Relaxed structures from a DFT study of AlHMe2 adsorbed on bare C54-TiSi2(001)

They can include metastable forms and reference structures, such as a clean host or a free molecule. Learned potentials proposed many of the starting structures, and made any amorphous part.

A slab (1 Al, 2 C, 7 H, 64 Si and 32 Ti atoms), relaxed in rev-vdW-DF2 with the first 48 atoms held:
106
Lattice="12.6175 0 0 -1.7729 12.5619 0 0 0 27.1512" pbc="T T F"
Si 4.99 0.255 5.028
Ti 2.255 0.785 5.028
Si 12.138 1.314 5.028
Si 9.5 1.826 5.028
Ti 6.765 2.355 5.028
Si 4.03 2.885 5.028
Si 1.392 3.396 5.028
Ti 11.275 3.926 5.028
Si 8.541 4.455 5.028
Si 5.902 4.967 5.028
Ti 3.168 5.496 5.028
Si 0.432 6.026 5.028
Si 10.412 6.536 5.028
Ti 7.678 7.066 5.028
Si 4.942 7.595 5.028
Si 2.305 8.107 5.028
Ti -0.43 8.636 5.028
Si 9.453 9.166 5.028
Si 6.814 9.677 5.028
Ti 4.08 10.207 5.028
Si 1.344 10.736 5.028
Si -1.293 11.247 5.028
Ti 8.59 11.777 5.028
Si 5.855 12.306 5.028
Ti 0 0 7.167
Si 9.883 0.53 7.167
Si 7.244 1.041 7.167
Ti 4.51 1.571 7.167
Si 1.775 2.1 7.167
Si 11.755 2.611 7.167
Ti 9.02 3.141 7.167
Si 6.285 3.67 7.167
Si 3.647 4.181 7.167
Ti 0.912 4.71 7.167
Si 10.795 5.24 7.167
Si 8.157 5.751 7.167
Ti 5.422 6.281 7.167
Si 2.688 6.811 7.167
Si 0.049 7.322 7.167
Ti 9.932 7.852 7.167
Si 7.197 8.381 7.167
Si 4.559 8.892 7.167
Ti 1.825 9.421 7.167
Si -0.91 9.951 7.167
Si 9.069 10.462 7.167
Ti 6.334 10.992 7.167
Si 3.6 11.521 7.167
Si 0.961 12.032 7.167
Si 0.91 1.016 9.322
Si 8.123 2.094 9.306
Si -0.031 3.733 9.32
Si 9.922 4.222 9.304
Si 4.511 5.206 9.342
Si 1.833 5.756 9.302
Ti 11.719 6.291 9.294
Si 8.985 6.856 9.337
Si 6.332 7.345 9.31
Si 0.897 8.38 9.314
Si 10.88 8.851 9.34
Ti 8.14 9.415 9.294
Si 5.395 9.992 9.324
Si 2.738 10.508 9.332
Ti 0.025 10.979 9.325
Si 9.941 11.476 9.311
Si 7.286 11.973 9.32
Ti 4.549 12.549 9.31
Si 3.588 0.556 9.365
Ti 10.822 1.561 9.379
Si 5.424 2.547 9.414
Ti 2.693 3.135 9.385
Ti 7.216 4.71 9.375
Ti 3.624 7.862 9.39
Ti 8.768 0.777 11.414
Ti 0.321 2.394 11.416
Si 10.278 3.093 11.436
Si 2.16 4.585 11.408
Ti 9.403 5.54 11.441
Ti 1.412 7.082 11.444
Ti 5.816 8.671 11.44
Si 0.526 9.572 11.448
Si -0.451 12.366 11.439
Si 11.419 0.059 11.458
Si 7.742 3.216 11.45
Ti 4.988 3.882 11.53
Si -0.47 5.064 11.515
Si 6.732 6.218 11.455
Si 4.19 6.388 11.474
Si 11.298 7.468 11.526
Si 8.565 8.225 11.526
Si 3.074 9.346 11.464
Ti 10.459 10.153 11.457
Si 7.734 10.654 11.502
Si 5.136 11.279 11.479
Ti 2.256 11.847 11.516
Si 6.179 1.145 11.561
Si 2.859 1.84 11.599
H 1.72 2.323 12.738
Al 4.579 1.566 13.356
H 5.1 4.323 13.67
H 2.173 11.525 13.815
C 4.988 3.347 14.206
C 2.33 12.477 14.378
H 5.924 3.252 14.78
H 3.171 0.061 14.946
H 4.162 3.543 14.91
H 3.146 12.24 15.079

A slab (1 Al, 2 C, 7 H, 64 Si and 32 Ti atoms), relaxed in vdW-DF2 with the first 48 atoms held:
106
Lattice="12.8861 0 0 -1.8106 12.8293 0 0 0 27.729" pbc="T T F"
Si 5.096 0.261 5.135
Ti 2.303 0.802 5.135
Si 12.396 1.342 5.135
Si 9.702 1.865 5.135
Ti 6.909 2.405 5.135
Si 4.116 2.946 5.135
Si 1.421 3.468 5.135
Ti 11.515 4.009 5.135
Si 8.722 4.55 5.135
Si 6.028 5.072 5.135
Ti 3.235 5.613 5.135
Si 0.442 6.154 5.135
Si 10.634 6.676 5.135
Ti 7.841 7.217 5.135
Si 5.048 7.757 5.135
Si 2.354 8.28 5.135
Ti -0.44 8.82 5.135
Si 9.654 9.361 5.135
Si 6.959 9.883 5.135
Ti 4.166 10.424 5.135
Si 1.373 10.964 5.135
Si -1.321 11.486 5.135
Ti 8.773 12.027 5.135
Si 5.979 12.568 5.135
Ti 0 0 7.319
Si 10.093 0.541 7.319
Si 7.399 1.063 7.319
Ti 4.606 1.604 7.319
Si 1.813 2.144 7.319
Si 12.005 2.666 7.319
Ti 9.212 3.207 7.319
Si 6.419 3.749 7.319
Si 3.725 4.27 7.319
Ti 0.931 4.811 7.319
Si 11.025 5.352 7.319
Si 8.331 5.873 7.319
Ti 5.538 6.415 7.319
Si 2.745 6.956 7.319
Si 0.05 7.478 7.319
Ti 10.144 8.019 7.319
Si 7.35 8.559 7.319
Si 4.656 9.081 7.319
Ti 1.864 9.622 7.319
Si -0.929 10.163 7.319
Si 9.262 10.685 7.319
Ti 6.469 11.226 7.319
Si 3.677 11.766 7.319
Si 0.982 12.288 7.319
Ti 6.409 0.002 9.54
Si 3.679 0.592 9.497
Si 0.925 1.028 9.482
Si 8.268 2.161 9.506
Si 5.529 2.635 9.515
Si -0.025 3.817 9.508
Si 10.225 4.229 9.491
Ti 7.399 4.812 9.525
Si 1.854 5.859 9.452
Si 9.338 6.911 9.483
Si 6.393 7.517 9.456
Si 1.027 8.533 9.465
Si 10.958 9.118 9.486
Si 5.499 10.241 9.489
Ti 0.025 11.212 9.496
Si 10.074 11.807 9.503
Si 7.43 12.231 9.505
Ti 11.05 1.595 9.558
Ti 2.786 3.201 9.564
Si 4.703 5.333 9.565
Ti -0.88 6.429 9.615
Ti 3.715 8.019 9.585
Ti 8.291 9.602 9.597
Si 2.741 10.677 9.574
Si 7.779 7.046 11.388
Si -0.392 8.957 11.385
Ti 8.883 0.821 11.594
Ti 0.359 2.374 11.578
Si 7.826 3.321 11.641
Si 2.596 4.918 11.564
Ti 9.817 5.562 11.605
Ti 1.535 7.231 11.626
Ti 5.881 8.838 11.605
Ti 10.472 10.466 11.62
Ti 2.366 12.178 11.621
Si -0.363 12.665 11.591
Si 10.329 3.052 11.715
Ti 5.043 3.865 11.687
Si 7.477 11.062 11.746
Si 4.924 11.22 11.737
Si 11.839 0.159 11.751
Si 0.052 4.945 11.795
Si 4.633 6.483 11.759
Si 2.902 9.553 11.772
Si 2.925 1.919 11.897
Si 6.408 0.738 12.153
Si 11.876 6.909 12.543
Si 8.437 9.076 12.551
H 1.779 2.432 12.936
Al 4.663 1.622 13.749
H 5.403 4.413 13.777
C 5.256 3.478 14.349
H 6.204 3.336 14.877
H 1.93 12.277 14.879
H 4.488 3.742 15.086
C 3.996 0.459 15.217
H 3.097 0.886 15.672
H 4.756 0.354 15.998

A slab (1 Al, 2 C, 7 H, 64 Si and 32 Ti atoms), relaxed in optB88-vdW with the first 48 atoms held:
106
Lattice="12.6778 0 0 -1.7814 12.6219 0 0 0 27.2808" pbc="T T F"
Si 5.014 0.257 5.052
Ti 2.265 0.789 5.052
Si 12.195 1.321 5.052
Si 9.545 1.835 5.052
Ti 6.797 2.366 5.052
Si 4.05 2.899 5.052
Si 1.398 3.412 5.052
Ti 11.329 3.945 5.052
Si 8.581 4.476 5.052
Si 5.93 4.99 5.052
Ti 3.183 5.522 5.052
Si 0.434 6.054 5.052
Si 10.462 6.568 5.052
Ti 7.714 7.1 5.052
Si 4.966 7.632 5.052
Si 2.316 8.146 5.052
Ti -0.433 8.677 5.052
Si 9.498 9.21 5.052
Si 6.847 9.723 5.052
Ti 4.099 10.256 5.052
Si 1.351 10.787 5.052
Si -1.299 11.3 5.052
Ti 8.631 11.833 5.052
Si 5.883 12.365 5.052
Ti 0 0 7.201
Si 9.93 0.532 7.201
Si 7.279 1.046 7.201
Ti 4.532 1.578 7.201
Si 1.783 2.11 7.201
Si 11.811 2.623 7.201
Ti 9.063 3.156 7.201
Si 6.315 3.688 7.201
Si 3.665 4.201 7.201
Ti 0.916 4.733 7.201
Si 10.847 5.265 7.201
Si 8.196 5.779 7.201
Ti 5.448 6.311 7.201
Si 2.701 6.843 7.201
Si 0.049 7.357 7.201
Ti 9.98 7.889 7.201
Si 7.231 8.421 7.201
Si 4.581 8.934 7.201
Ti 1.834 9.466 7.201
Si -0.914 9.999 7.201
Si 9.113 10.512 7.201
Ti 6.364 11.045 7.201
Si 3.617 11.576 7.201
Si 0.966 12.089 7.201
Si 8.168 2.103 9.345
Si 9.968 4.243 9.347
Si 1.845 5.775 9.335
Ti 11.775 6.315 9.333
Si 6.357 7.382 9.345
Si 0.908 8.414 9.347
Ti 8.182 9.464 9.332
Si 3.608 0.564 9.397
Si 0.904 1.028 9.354
Ti 10.871 1.569 9.429
Ti 2.706 3.151 9.429
Si -0.032 3.755 9.355
Ti 7.251 4.73 9.418
Si 4.543 5.228 9.378
Si 9.035 6.895 9.384
Ti 3.643 7.899 9.445
Si 10.929 8.884 9.388
Si 5.417 10.05 9.36
Si 2.748 10.556 9.369
Ti 0.026 11.032 9.374
Si 9.992 11.531 9.353
Si 7.321 12.025 9.352
Ti 4.566 12.607 9.355
Si 5.445 2.552 9.456
Ti 8.823 0.775 11.442
Ti 0.318 2.406 11.447
Si 2.203 4.63 11.449
Si 11.496 0.04 11.514
Si 10.29 3.125 11.494
Si 7.75 3.193 11.496
Ti 9.463 5.583 11.475
Si 6.822 6.298 11.5
Si 4.277 6.397 11.521
Ti 1.449 7.114 11.469
Ti 5.817 8.711 11.463
Si 3.035 9.414 11.516
Si 0.49 9.557 11.491
Ti 10.502 10.19 11.487
Si 5.16 11.311 11.537
Ti 2.254 11.906 11.529
Si -0.453 12.469 11.469
Ti 5.021 3.901 11.558
Si -0.43 5.064 11.567
Si 11.421 7.406 11.639
Si 8.539 8.363 11.642
Si 7.742 10.715 11.553
Si 6.236 1.071 11.667
Si 2.867 1.875 11.675
H 1.72 2.356 12.779
Al 4.607 1.581 13.423
H 5.177 4.338 13.695
H 2.141 11.663 13.933
C 5.043 3.374 14.239
C 2.307 12.606 14.499
H 5.973 3.269 14.817
H 4.222 3.589 14.939
H 3.154 0.158 15.049
H 3.102 12.36 15.216

A slab (64 Si and 32 Ti atoms), relaxed in vdW-DF2 with the first 48 atoms held:
96
Lattice="12.8861 0 0 -1.8106 12.8293 0 0 0 27.729" pbc="T T F"
Si 5.096 0.261 5.135
Ti 2.303 0.802 5.135
Si 12.396 1.342 5.135
Si 9.702 1.865 5.135
Ti 6.909 2.405 5.135
Si 4.116 2.946 5.135
Si 1.421 3.468 5.135
Ti 11.515 4.009 5.135
Si 8.722 4.55 5.135
Si 6.028 5.072 5.135
Ti 3.235 5.613 5.135
Si 0.442 6.154 5.135
Si 10.634 6.676 5.135
Ti 7.841 7.217 5.135
Si 5.048 7.757 5.135
Si 2.354 8.28 5.135
Ti -0.44 8.82 5.135
Si 9.654 9.361 5.135
Si 6.959 9.883 5.135
Ti 4.166 10.424 5.135
Si 1.373 10.964 5.135
Si -1.321 11.486 5.135
Ti 8.773 12.027 5.135
Si 5.979 12.568 5.135
Ti 0 0 7.319
Si 10.093 0.541 7.319
Si 7.399 1.063 7.319
Ti 4.606 1.604 7.319
Si 1.813 2.144 7.319
Si 12.005 2.666 7.319
Ti 9.212 3.207 7.319
Si 6.419 3.749 7.319
Si 3.725 4.27 7.319
Ti 0.931 4.811 7.319
Si 11.025 5.352 7.319
Si 8.331 5.873 7.319
Ti 5.538 6.415 7.319
Si 2.745 6.956 7.319
Si 0.05 7.478 7.319
Ti 10.144 8.019 7.319
Si 7.35 8.559 7.319
Si 4.656 9.081 7.319
Ti 1.864 9.622 7.319
Si -0.929 10.163 7.319
Si 9.262 10.685 7.319
Ti 6.469 11.226 7.319
Si 3.677 11.766 7.319
Si 0.982 12.288 7.319
Si 3.672 0.55 9.449
Si 0.954 1.032 9.527
Si 8.275 2.183 9.472
Si 5.511 2.631 9.536
Ti 2.782 3.21 9.546
Si -0.037 3.795 9.524
Si 10.224 4.214 9.505
Ti 7.381 4.814 9.517
Si 1.901 5.814 9.479
Si 9.336 6.914 9.491
Si 6.364 7.503 9.479
Si 1.001 8.532 9.465
Si 10.946 9.123 9.491
Si 5.515 10.184 9.469
Ti 0.003 11.219 9.52
Si 10.052 11.822 9.489
Si 7.435 12.223 9.509
Ti 4.628 12.827 9.508
Ti 11.034 1.606 9.571
Si 4.643 5.384 9.566
Ti -0.891 6.428 9.607
Ti 3.676 8.04 9.587
Ti 8.284 9.604 9.617
Si 2.719 10.686 9.562
Si 7.818 7.102 11.374
Si -0.395 8.999 11.402
Ti 8.661 0.791 11.531
Ti 0.499 2.411 11.612
Si 7.704 3.306 11.647
Ti 9.811 5.543 11.634
Ti 1.502 7.207 11.599
Ti 5.882 8.838 11.637
Ti 10.461 10.497 11.608
Si 4.915 11.228 11.607
Ti 2.341 12.212 11.616
Si 11.857 0.206 11.728
Si 5.946 1.399 11.67
Si 10.187 2.985 11.737
Ti 5.028 3.957 11.66
Si 2.418 4.803 11.721
Si 4.438 6.553 11.741
Si -0.383 12.64 11.682
Si -0.105 4.952 11.788
Si 2.795 9.611 11.781
Si 7.418 11.117 11.82
Si 2.981 2.55 12.201
Si 11.825 6.947 12.54
Si 8.419 9.14 12.576

A slab (64 Si and 32 Ti atoms), relaxed in optB88-vdW with the first 48 atoms held:
96
Lattice="12.6778 0 0 -1.7814 12.6219 0 0 0 27.2808" pbc="T T F"
Si 5.014 0.257 5.052
Ti 2.265 0.789 5.052
Si 12.195 1.321 5.052
Si 9.545 1.835 5.052
Ti 6.797 2.366 5.052
Si 4.05 2.899 5.052
Si 1.398 3.412 5.052
Ti 11.329 3.945 5.052
Si 8.581 4.476 5.052
Si 5.93 4.99 5.052
Ti 3.183 5.522 5.052
Si 0.434 6.054 5.052
Si 10.462 6.568 5.052
Ti 7.714 7.1 5.052
Si 4.966 7.632 5.052
Si 2.316 8.146 5.052
Ti -0.433 8.677 5.052
Si 9.498 9.21 5.052
Si 6.847 9.723 5.052
Ti 4.099 10.256 5.052
Si 1.351 10.787 5.052
Si -1.299 11.3 5.052
Ti 8.631 11.833 5.052
Si 5.883 12.365 5.052
Ti 0 0 7.201
Si 9.93 0.532 7.201
Si 7.279 1.046 7.201
Ti 4.532 1.578 7.201
Si 1.783 2.11 7.201
Si 11.811 2.623 7.201
Ti 9.063 3.156 7.201
Si 6.315 3.688 7.201
Si 3.665 4.201 7.201
Ti 0.916 4.733 7.201
Si 10.847 5.265 7.201
Si 8.196 5.779 7.201
Ti 5.448 6.311 7.201
Si 2.701 6.843 7.201
Si 0.049 7.357 7.201
Ti 9.98 7.889 7.201
Si 7.231 8.421 7.201
Si 4.581 8.934 7.201
Ti 1.834 9.466 7.201
Si -0.914 9.999 7.201
Si 9.113 10.512 7.201
Ti 6.364 11.045 7.201
Si 3.617 11.576 7.201
Si 0.966 12.089 7.201
Ti 6.313 0.015 9.319
Si 0.89 1.086 9.347
Si 8.111 2.144 9.343
Ti 2.735 3.16 9.333
Si 9.99 4.192 9.336
Ti -0.873 6.302 9.336
Si 9.158 6.803 9.329
Si 6.261 7.434 9.324
Si 0.93 8.397 9.337
Si 7.303 12.065 9.34
Si 3.568 0.589 9.384
Ti 10.865 1.567 9.42
Si 5.456 2.596 9.389
Si -0.02 3.749 9.353
Ti 7.238 4.752 9.409
Si 4.538 5.241 9.398
Si 1.9 5.715 9.361
Si 10.909 8.863 9.436
Si 5.398 10.089 9.378
Si 2.73 10.541 9.359
Ti 0.012 11.053 9.431
Si 9.968 11.549 9.371
Ti 3.647 7.889 9.46
Ti 8.17 9.453 9.469
Si 7.605 6.91 11.24
Ti 8.615 0.826 11.43
Ti 0.304 2.44 11.445
Ti 1.568 7.082 11.427
Si 1.309 0.026 11.509
Si 11.417 0.075 11.523
Si 10.23 3 11.476
Si 7.707 3.305 11.48
Ti 4.898 3.808 11.533
Ti 9.693 5.501 11.476
Si 4.608 6.408 11.526
Ti 5.817 8.791 11.503
Si 3.03 9.419 11.509
Si 0.505 9.456 11.493
Ti 10.559 10.24 11.497
Si 7.475 10.979 11.548
Ti 2.2 11.888 11.473
Si 5.907 1.193 11.562
Si 3.005 1.995 11.625
Si 2.234 4.42 11.555
Si -0.238 5.149 11.559
Si 4.926 11.434 11.575
Si 11.497 7.455 11.685
Si 8.432 8.951 12.233
